Relaxed structures: amorphous Ta0.7Sc0.3O1.6N0.4 on 4H-SiC

The learned potential PET-MAD made the insulator by melting and quenching. DFT then relaxed each cell, the stacks only partly.

A periodic stack with two interfaces, and hydrogen caps where the channel is cut (C120H24N14O57Sc9Si120Ta21), relaxed in r2SCAN:
365
Lattice="9.2284 5.328 0 -9.2284 5.328 0 0 0 43.4291" pbc="T T T"
Si -1.561 2.638 0.029
Si 1.525 2.694 0.042
Si -3.105 5.315 0.013
Si 0.004 5.361 -0.003
Si -1.56 7.957 0.04
Si -6.176 5.304 0.072
C 3.059 1.769 0.616
C -4.63 4.414 0.634
C -1.541 4.443 0.569
C 4.584 4.425 0.593
C -7.723 4.467 0.647
C 1.523 4.465 0.635
C -0.008 7.113 0.633
C 3.032 7.105 0.576
C 6.14 7.07 0.631
C -1.535 9.759 0.586
C -0.008 1.799 0.65
C -3.085 7.082 0.665
Si 0 1.776 2.523
Si 3.075 1.775 2.513
Si -7.698 4.444 2.523
Si -4.616 4.432 2.519
Si -1.536 4.442 2.5
Si 1.537 4.449 2.518
Si 4.607 4.438 2.494
Si -3.078 7.099 2.527
Si 0.002 7.104 2.518
Si 3.065 7.102 2.488
Si 6.149 7.093 2.511
Si -1.535 9.768 2.499
C -1.538 0.888 3.142
C 1.538 0.888 3.142
C -6.152 3.552 3.142
C -3.076 3.552 3.142
C 0 3.552 3.142
C 3.076 3.552 3.142
C 6.152 3.552 3.142
C -4.614 6.216 3.142
C -1.538 6.216 3.142
C 1.538 6.216 3.142
C 4.614 6.216 3.142
C 0 8.88 3.142
Si -1.538 0.888 5.036
Si 1.538 0.888 5.036
Si -6.152 3.552 5.036
Si -3.076 3.552 5.036
Si 0 3.552 5.036
Si 3.076 3.552 5.036
Si 6.152 3.552 5.036
Si -4.614 6.216 5.036
Si -1.538 6.216 5.036
Si 1.538 6.216 5.036
Si 4.614 6.216 5.036
Si 0 8.88 5.036
C -3.076 1.776 5.666
C 0 1.776 5.666
C 3.076 1.776 5.666
C -7.69 4.44 5.666
C -4.614 4.44 5.666
C -1.538 4.44 5.666
C 1.538 4.44 5.666
C 4.614 4.44 5.666
C 7.69 4.44 5.666
C -3.076 7.104 5.666
C 0 7.104 5.666
C 3.076 7.104 5.666
Si -3.076 1.776 7.554
Si 0 1.776 7.554
Si 3.076 1.776 7.554
Si -7.69 4.44 7.554
Si -4.614 4.44 7.554
Si -1.538 4.44 7.554
Si 1.538 4.44 7.554
Si 4.614 4.44 7.554
Si 7.69 4.44 7.554
Si -3.076 7.104 7.554
Si 0 7.104 7.554
Si 3.076 7.104 7.554
C 0 0 8.178
C -4.614 2.664 8.178
C -1.538 2.664 8.178
C 1.538 2.664 8.178
C 4.614 2.664 8.178
C -6.152 5.328 8.178
C -3.076 5.328 8.178
C 0 5.328 8.178
C 3.076 5.328 8.178
C 6.152 5.328 8.178
C -1.538 7.992 8.178
C 1.538 7.992 8.178
Si 0 0 10.071
Si -4.614 2.664 10.071
Si -1.538 2.664 10.071
Si 1.538 2.664 10.071
Si 4.614 2.664 10.071
Si -6.152 5.328 10.071
Si -3.076 5.328 10.071
Si 0 5.328 10.071
Si 3.076 5.328 10.071
Si 6.152 5.328 10.071
Si -1.538 7.992 10.071
Si 1.538 7.992 10.071
C -3.076 1.776 10.702
C 0 1.776 10.702
C 3.076 1.776 10.702
C -7.69 4.44 10.702
C -4.614 4.44 10.702
C -1.538 4.44 10.702
C 1.538 4.44 10.702
C 4.614 4.44 10.702
C 7.69 4.44 10.702
C -3.076 7.104 10.702
C 0 7.104 10.702
C 3.076 7.104 10.702
H -3.076 1.776 11.772
H 0 1.776 11.772
H 3.076 1.776 11.772
H -7.69 4.44 11.772
H -4.614 4.44 11.772
H -1.538 4.44 11.772
H 1.538 4.44 11.772
H 4.614 4.44 11.772
H 7.69 4.44 11.772
H -3.076 7.104 11.772
H 0 7.104 11.772
H 3.076 7.104 11.772
H -3.076 1.776 15.632
H 0 1.776 15.632
H 3.076 1.776 15.632
H -7.69 4.44 15.632
H -4.614 4.44 15.632
H -1.538 4.44 15.632
H 1.538 4.44 15.632
H 4.614 4.44 15.632
H 7.69 4.44 15.632
H -3.076 7.104 15.632
H 0 7.104 15.632
H 3.076 7.104 15.632
C -3.076 1.776 16.702
C 0 1.776 16.702
C 3.076 1.776 16.702
C -7.69 4.44 16.702
C -4.614 4.44 16.702
C -1.538 4.44 16.702
C 1.538 4.44 16.702
C 4.614 4.44 16.702
C 7.69 4.44 16.702
C -3.076 7.104 16.702
C 0 7.104 16.702
C 3.076 7.104 16.702
Si 0 0 17.333
Si -4.614 2.664 17.333
Si -1.538 2.664 17.333
Si 1.538 2.664 17.333
Si 4.614 2.664 17.333
Si -6.152 5.328 17.333
Si -3.076 5.328 17.333
Si 0 5.328 17.333
Si 3.076 5.328 17.333
Si 6.152 5.328 17.333
Si -1.538 7.992 17.333
Si 1.538 7.992 17.333
C 0 0 19.227
C -4.614 2.664 19.227
C -1.538 2.664 19.227
C 1.538 2.664 19.227
C 4.614 2.664 19.227
C -6.152 5.328 19.227
C -3.076 5.328 19.227
C 0 5.328 19.227
C 3.076 5.328 19.227
C 6.152 5.328 19.227
C -1.538 7.992 19.227
C 1.538 7.992 19.227
Si -3.076 1.776 19.85
Si 0 1.776 19.85
Si 3.076 1.776 19.85
Si -7.69 4.44 19.85
Si -4.614 4.44 19.85
Si -1.538 4.44 19.85
Si 1.538 4.44 19.85
Si 4.614 4.44 19.85
Si 7.69 4.44 19.85
Si -3.076 7.104 19.85
Si 0 7.104 19.85
Si 3.076 7.104 19.85
C -3.076 1.776 21.738
C 0 1.776 21.738
C 3.076 1.776 21.738
C -7.69 4.44 21.738
C -4.614 4.44 21.738
C -1.538 4.44 21.738
C 1.538 4.44 21.738
C 4.614 4.44 21.738
C 7.69 4.44 21.738
C -3.076 7.104 21.738
C 0 7.104 21.738
C 3.076 7.104 21.738
Si -1.538 0.888 22.369
Si 1.538 0.888 22.369
Si -6.152 3.552 22.369
Si -3.076 3.552 22.369
Si 0 3.552 22.369
Si 3.076 3.552 22.369
Si 6.152 3.552 22.369
Si -4.614 6.216 22.369
Si -1.538 6.216 22.369
Si 1.538 6.216 22.369
Si 4.614 6.216 22.369
Si 0 8.88 22.369
C -1.538 0.888 24.262
C 1.538 0.888 24.262
C -6.152 3.552 24.262
C -3.076 3.552 24.262
C 0 3.552 24.262
C 3.076 3.552 24.262
C 6.152 3.552 24.262
C -4.614 6.216 24.262
C -1.538 6.216 24.262
C 1.538 6.216 24.262
C 4.614 6.216 24.262
C 0 8.88 24.262
Si 0.007 1.77 24.876
Si 3.076 1.778 24.886
Si -7.678 4.443 24.885
Si -4.608 4.449 24.917
Si -1.543 4.438 24.898
Si 1.543 4.436 24.888
Si 4.618 4.442 24.91
Si 7.681 4.438 24.895
Si -3.08 7.101 24.905
Si 0.003 7.101 24.883
Si 3.079 7.107 24.881
Si 6.152 7.096 24.892
C 0.025 1.745 26.76
C 3.079 1.791 26.764
C -7.648 4.449 26.774
C -1.539 4.425 26.787
C 1.551 4.433 26.765
C -4.59 4.47 26.84
C 4.622 4.451 26.813
C -3.085 7.106 26.811
C 0.009 7.097 26.769
C 3.091 7.126 26.764
C 6.163 7.089 26.784
C -1.551 9.753 26.782
Si -1.51 2.628 27.332
Si 1.537 8.006 27.343
Si -4.581 2.681 27.362
Si 1.544 2.664 27.378
Si 4.599 2.682 27.401
Si 0.007 5.305 27.393
Si 3.077 5.342 27.424
Si -1.536 7.972 27.372
Si 0.011 10.596 27.355
Si -3.035 5.349 27.521
Si 6.152 5.319 27.513
Si -6.127 5.376 27.46
O -1.409 2.476 28.986
O -4.586 2.682 29.031
O 0.015 5.215 28.997
O -1.501 7.885 29.012
O 1.57 8.085 29.03
O 1.504 2.633 29.068
O 4.452 2.645 29.056
N 2.983 5.482 29.116
O -6.082 5.622 29.093
N -0.002 10.458 29.062
N 6.16 5.338 29.234
N -2.875 5.409 29.257
Ta 3.034 7.257 29.937
Ta -0.073 1.367 30.171
Sc 1.354 4.556 30.208
Sc -2.574 3.543 30.325
Ta -5.852 7.117 30.377
Ta -0.593 8.98 30.491
Ta -2.368 6.613 30.715
Ta 6.258 5.282 31.062
O -0.477 7.042 31.133
O 1.62 1.112 31.162
O -0.48 3.144 31.179
N -2.421 8.69 31.244
O 2.092 6.15 31.319
O 2.863 3.472 31.351
O -3.11 1.975 31.457
N 8.277 5.583 31.469
N -4.406 6.531 31.537
O 3.599 8.148 31.502
O 0.921 9.103 31.669
O -2.114 4.997 31.872
O 4.711 5.285 32.359
O 0.806 4.839 32.828
Sc 1.084 7.41 32.784
Ta 2.864 4.867 32.868
Sc -8.138 5.461 32.896
Sc 4.75 7.519 32.954
Ta -0.722 3.68 33.073
Ta -4.625 5.899 33.402
O -4.485 4.107 33.635
O -6.395 6.197 33.709
O 2.908 6.586 33.708
O 0.442 2.32 33.826
O -2.269 2.602 33.978
O -0.555 7.351 33.972
O 1.641 9.113 34.02
O 2.739 3.744 34.346
O -3.391 6.716 34.607
N -0.984 4.655 34.841
Ta -1.558 6.488 35.196
Ta 1.392 3.023 35.611
Ta -1.959 3.118 35.834
Ta 2.099 9.043 35.865
O -0.339 2.431 36.429
O 2.508 1.948 36.537
O -5.572 4.457 36.558
O 5.858 7.215 36.623
O 0.701 9.941 36.578
O 1.438 4.548 36.682
N 2.069 7.332 36.687
O -1.067 7.277 36.764
O -2.776 4.379 36.929
O 4.079 4.91 37.01
O 7.03 4.621 37.179
Sc -4.389 3.443 37.763
Ta 5.637 5.614 37.772
Ta 2.414 5.868 37.76
Sc -0.564 8.968 37.776
Sc 3.419 2.147 38.321
O 4.027 6.792 38.721
O 0.088 0.363 39.206
O 2.684 3.796 39.177
O 6.656 6.767 39.339
N -3.958 7.068 39.264
O 1.003 8.684 39.272
O 5.337 4.536 39.429
N 1.175 5.984 39.395
O -4.471 4.233 39.541
O -1.375 8.077 39.493
O -6.498 6.082 39.59
O -0.007 3.192 39.719
Ta -0.925 1.624 40.264
Ta 1.427 4.277 40.461
Ta -7.84 4.836 40.484
Ta 0.142 7.305 40.503
Ta -3.175 8.41 40.462
Ta -4.635 5.761 40.556
Sc 4.682 6.258 40.661
N 0.048 0.276 41.66
O 3.004 5.271 41.684
O 0.152 5.538 41.739
N -4.477 7.767 41.715
N 1.28 8.323 41.684
O -1.573 2.503 41.834
O 1.525 2.911 41.848
O 6.093 5.121 41.757
O -6.218 5.215 41.829
O -3.25 5.285 41.809
O -1.586 7.809 41.814
O 4.617 7.789 41.812
Si -0.011 0.054 43.396
Si 3.048 5.319 43.37
Si 6.138 5.282 43.406
Si -4.612 7.952 43.408
Si 4.602 7.956 43.418
Si 1.495 8.052 43.397

A periodic stack with two interfaces, and hydrogen caps where the channel is cut (C120H24N14O57Sc9Si120Ta21), relaxed in r2SCAN:
365
Lattice="9.2284 5.328 0 -9.2284 5.328 0 0 0 43.569" pbc="T T T"
Si 0.029 0.025 0.007
Si -1.532 2.689 0.026
Si -3.064 5.326 0.003
Si 0.004 5.306 0.027
Si 6.176 5.351 0.034
Si 4.618 7.982 0.045
Si -1.55 8 0.069
C 0.02 1.791 0.627
C -4.603 4.428 0.621
C 1.571 4.436 0.599
C 4.622 4.453 0.61
C 7.717 4.455 0.624
C -6.14 7.095 0.6
C -3.086 7.115 0.631
C -0.025 7.099 0.645
C 3.055 7.11 0.593
C 1.543 9.759 0.587
C -3.073 1.785 0.656
C -1.539 4.447 0.651
Si -3.076 1.777 2.527
Si 0.009 1.78 2.51
Si -4.613 4.437 2.511
Si -1.54 4.441 2.52
Si 1.548 4.436 2.501
Si 4.613 4.441 2.509
Si -6.15 7.102 2.496
Si -3.08 7.104 2.518
Si -0.006 7.103 2.518
Si 3.068 7.103 2.499
Si -1.53 9.771 2.522
Si 1.539 9.765 2.494
C -1.538 0.888 3.142
C 1.538 0.888 3.142
C -6.152 3.552 3.142
C -3.076 3.552 3.142
C 0 3.552 3.142
C 3.076 3.552 3.142
C 6.152 3.552 3.142
C -4.614 6.216 3.142
C -1.538 6.216 3.142
C 1.538 6.216 3.142
C 4.614 6.216 3.142
C 0 8.88 3.142
Si -1.538 0.888 5.036
Si 1.538 0.888 5.036
Si -6.152 3.552 5.036
Si -3.076 3.552 5.036
Si 0 3.552 5.036
Si 3.076 3.552 5.036
Si 6.152 3.552 5.036
Si -4.614 6.216 5.036
Si -1.538 6.216 5.036
Si 1.538 6.216 5.036
Si 4.614 6.216 5.036
Si 0 8.88 5.036
C -3.076 1.776 5.666
C 0 1.776 5.666
C 3.076 1.776 5.666
C -7.69 4.44 5.666
C -4.614 4.44 5.666
C -1.538 4.44 5.666
C 1.538 4.44 5.666
C 4.614 4.44 5.666
C 7.69 4.44 5.666
C -3.076 7.104 5.666
C 0 7.104 5.666
C 3.076 7.104 5.666
Si -3.076 1.776 7.554
Si 0 1.776 7.554
Si 3.076 1.776 7.554
Si -7.69 4.44 7.554
Si -4.614 4.44 7.554
Si -1.538 4.44 7.554
Si 1.538 4.44 7.554
Si 4.614 4.44 7.554
Si 7.69 4.44 7.554
Si -3.076 7.104 7.554
Si 0 7.104 7.554
Si 3.076 7.104 7.554
C 0 0 8.178
C -4.614 2.664 8.178
C -1.538 2.664 8.178
C 1.538 2.664 8.178
C 4.614 2.664 8.178
C -6.152 5.328 8.178
C -3.076 5.328 8.178
C 0 5.328 8.178
C 3.076 5.328 8.178
C 6.152 5.328 8.178
C -1.538 7.992 8.178
C 1.538 7.992 8.178
Si 0 0 10.071
Si -4.614 2.664 10.071
Si -1.538 2.664 10.071
Si 1.538 2.664 10.071
Si 4.614 2.664 10.071
Si -6.152 5.328 10.071
Si -3.076 5.328 10.071
Si 0 5.328 10.071
Si 3.076 5.328 10.071
Si 6.152 5.328 10.071
Si -1.538 7.992 10.071
Si 1.538 7.992 10.071
C -3.076 1.776 10.702
C 0 1.776 10.702
C 3.076 1.776 10.702
C -7.69 4.44 10.702
C -4.614 4.44 10.702
C -1.538 4.44 10.702
C 1.538 4.44 10.702
C 4.614 4.44 10.702
C 7.69 4.44 10.702
C -3.076 7.104 10.702
C 0 7.104 10.702
C 3.076 7.104 10.702
H -3.076 1.776 11.772
H 0 1.776 11.772
H 3.076 1.776 11.772
H -7.69 4.44 11.772
H -4.614 4.44 11.772
H -1.538 4.44 11.772
H 1.538 4.44 11.772
H 4.614 4.44 11.772
H 7.69 4.44 11.772
H -3.076 7.104 11.772
H 0 7.104 11.772
H 3.076 7.104 11.772
H -3.076 1.776 15.632
H 0 1.776 15.632
H 3.076 1.776 15.632
H -7.69 4.44 15.632
H -4.614 4.44 15.632
H -1.538 4.44 15.632
H 1.538 4.44 15.632
H 4.614 4.44 15.632
H 7.69 4.44 15.632
H -3.076 7.104 15.632
H 0 7.104 15.632
H 3.076 7.104 15.632
C -3.076 1.776 16.702
C 0 1.776 16.702
C 3.076 1.776 16.702
C -7.69 4.44 16.702
C -4.614 4.44 16.702
C -1.538 4.44 16.702
C 1.538 4.44 16.702
C 4.614 4.44 16.702
C 7.69 4.44 16.702
C -3.076 7.104 16.702
C 0 7.104 16.702
C 3.076 7.104 16.702
Si 0 0 17.333
Si -4.614 2.664 17.333
Si -1.538 2.664 17.333
Si 1.538 2.664 17.333
Si 4.614 2.664 17.333
Si -6.152 5.328 17.333
Si -3.076 5.328 17.333
Si 0 5.328 17.333
Si 3.076 5.328 17.333
Si 6.152 5.328 17.333
Si -1.538 7.992 17.333
Si 1.538 7.992 17.333
C 0 0 19.227
C -4.614 2.664 19.227
C -1.538 2.664 19.227
C 1.538 2.664 19.227
C 4.614 2.664 19.227
C -6.152 5.328 19.227
C -3.076 5.328 19.227
C 0 5.328 19.227
C 3.076 5.328 19.227
C 6.152 5.328 19.227
C -1.538 7.992 19.227
C 1.538 7.992 19.227
Si -3.076 1.776 19.85
Si 0 1.776 19.85
Si 3.076 1.776 19.85
Si -7.69 4.44 19.85
Si -4.614 4.44 19.85
Si -1.538 4.44 19.85
Si 1.538 4.44 19.85
Si 4.614 4.44 19.85
Si 7.69 4.44 19.85
Si -3.076 7.104 19.85
Si 0 7.104 19.85
Si 3.076 7.104 19.85
C -3.076 1.776 21.738
C 0 1.776 21.738
C 3.076 1.776 21.738
C -7.69 4.44 21.738
C -4.614 4.44 21.738
C -1.538 4.44 21.738
C 1.538 4.44 21.738
C 4.614 4.44 21.738
C 7.69 4.44 21.738
C -3.076 7.104 21.738
C 0 7.104 21.738
C 3.076 7.104 21.738
Si -1.538 0.888 22.369
Si 1.538 0.888 22.369
Si -6.152 3.552 22.369
Si -3.076 3.552 22.369
Si 0 3.552 22.369
Si 3.076 3.552 22.369
Si 6.152 3.552 22.369
Si -4.614 6.216 22.369
Si -1.538 6.216 22.369
Si 1.538 6.216 22.369
Si 4.614 6.216 22.369
Si 0 8.88 22.369
C -1.538 0.888 24.262
C 1.538 0.888 24.262
C -6.152 3.552 24.262
C -3.076 3.552 24.262
C 0 3.552 24.262
C 3.076 3.552 24.262
C 6.152 3.552 24.262
C -4.614 6.216 24.262
C -1.538 6.216 24.262
C 1.538 6.216 24.262
C 4.614 6.216 24.262
C 0 8.88 24.262
Si 0.004 1.775 24.901
Si -7.69 4.439 24.896
Si -4.617 4.436 24.88
Si -1.535 4.435 24.881
Si 1.534 4.447 24.911
Si 4.613 4.44 24.9
Si 7.695 4.443 24.878
Si -6.154 7.099 24.891
Si -3.081 7.096 24.905
Si -0.004 7.105 24.873
Si 3.074 7.101 24.9
Si 6.155 7.1 24.885
C -0.028 7.112 26.733
C 0.014 1.775 26.818
C -4.619 4.421 26.761
C -1.528 4.418 26.764
C 4.612 4.44 26.797
C 1.517 4.463 26.826
C 7.699 4.451 26.75
C -6.157 7.09 26.774
C -3.092 7.077 26.837
C 3.065 7.101 26.799
C 6.161 7.092 26.771
C 1.539 9.762 26.791
Si -1.533 2.652 27.393
Si 1.563 2.68 27.408
Si 4.583 2.67 27.415
Si -6.149 5.305 27.412
Si -3.065 5.253 27.376
Si 6.167 5.314 27.391
Si -0.046 5.373 27.413
Si -1.547 8.015 27.361
Si 1.496 7.973 27.398
Si 4.619 7.973 27.367
Si 0.009 10.646 27.417
Si 3.071 5.334 27.458
O -3.09 5.017 29.028
O 6.288 5.27 29.03
O -0.294 5.595 29.033
O 1.352 7.946 29.011
O 4.719 7.911 29.017
O -1.549 8.154 28.999
O 4.444 2.642 29.063
O -1.54 2.668 29.057
O 1.659 2.736 29.058
O -6.083 5.25 29.069
O -9.205 5.321 29.081
N 3.112 5.325 29.185
Sc -4.468 6.116 30.104
Sc 1.615 9.536 30.317
Sc 0.23 1.92 30.448
Ta 7.472 4.584 30.415
Ta -0.653 6.898 30.428
Ta -2.826 3.377 30.465
Ta 3.018 3.707 30.459
Ta 3.799 6.749 30.462
O -2.363 6.711 31.119
O -0.242 8.716 31.06
O 5.553 7.222 31.248
O 2.762 8.056 31.201
O -1.237 0.765 31.254
O -4.182 4.469 31.292
O -7.714 5.934 31.344
O -5.277 7.478 31.442
N 1.486 3.347 31.527
O -1.334 3.612 31.572
O 6.211 3.859 31.557
N 3.604 5.243 31.748
O 0.363 5.961 31.716
Ta -3.665 7.724 32.82
Sc 2.302 1.597 32.895
Ta 0.29 4.406 32.878
O -3.672 5.974 33.316
Sc -4.669 4.269 33.378
Ta 3.326 5.898 33.625
O 3.883 2.748 33.825
O -6.45 5.103 33.827
O 3.348 7.747 33.942
O 0.761 2.657 33.955
O -0.953 5.15 34.093
N 1.658 5.142 34.176
O -2.871 8.495 34.303
O 0.422 7.799 34.488
O 4.648 5.26 34.722
O -3.579 3.721 35.032
Sc 1.916 8.987 35.014
Ta -0.001 6.268 35.45
Ta 4.847 3.436 35.597
Ta 1.382 3.245 35.762
O -4.293 6.896 36.154
O 3.104 3.777 36.312
O -5.878 3.521 36.624
N 0.162 4.355 36.641
N 1.382 1.585 36.678
Ta -4.053 3.446 36.744
N -1.371 6.689 36.776
O 1.409 6.662 36.813
O 0.846 9.44 36.754
N 5.906 3.729 37.213
O 7.881 5.869 37.179
O 5.444 6.947 37.166
Ta -3.026 6.829 37.56
Ta 0.497 0.375 37.721
O -3.562 4.915 37.881
Ta 6.301 5.411 38.013
Sc 1.961 8.245 38.155
Ta 0.454 5.412 38.336
O -7.58 4.773 39.13
O 0.665 7.202 39.172
O 1.805 4.494 39.307
O -0.971 5.296 39.425
O 3.449 7.368 39.371
O -0.002 1.351 39.502
O 7.356 4.562 39.488
O -3.106 7.346 39.508
N 3.097 1.807 39.662
O 4.674 4.639 39.742
O 6.147 6.844 39.652
Ta 2.902 3.469 40.548
Ta 4.437 6.527 40.622
Ta -7.441 6.078 40.662
Sc -4.405 6.119 40.718
Ta -1.471 1.149 40.817
Ta 6.184 3.619 40.796
Sc -0.199 6.841 40.936
N 1.693 2.614 41.771
N 4.668 2.761 41.777
N -6.144 5.333 41.809
O 3.233 5.347 41.839
O 0.047 0.151 41.883
N -1.511 2.553 41.911
N 6.283 5.315 41.862
O 1.262 7.88 41.901
O -1.663 8.065 41.925
O 0.035 5.283 41.998
O -3.135 5.404 41.957
O 4.594 7.829 41.959
Si 1.554 2.663 43.519
Si -6.131 5.301 43.537
Si 3.091 5.346 43.542
Si 1.486 7.976 43.494
Si 4.613 2.674 43.55
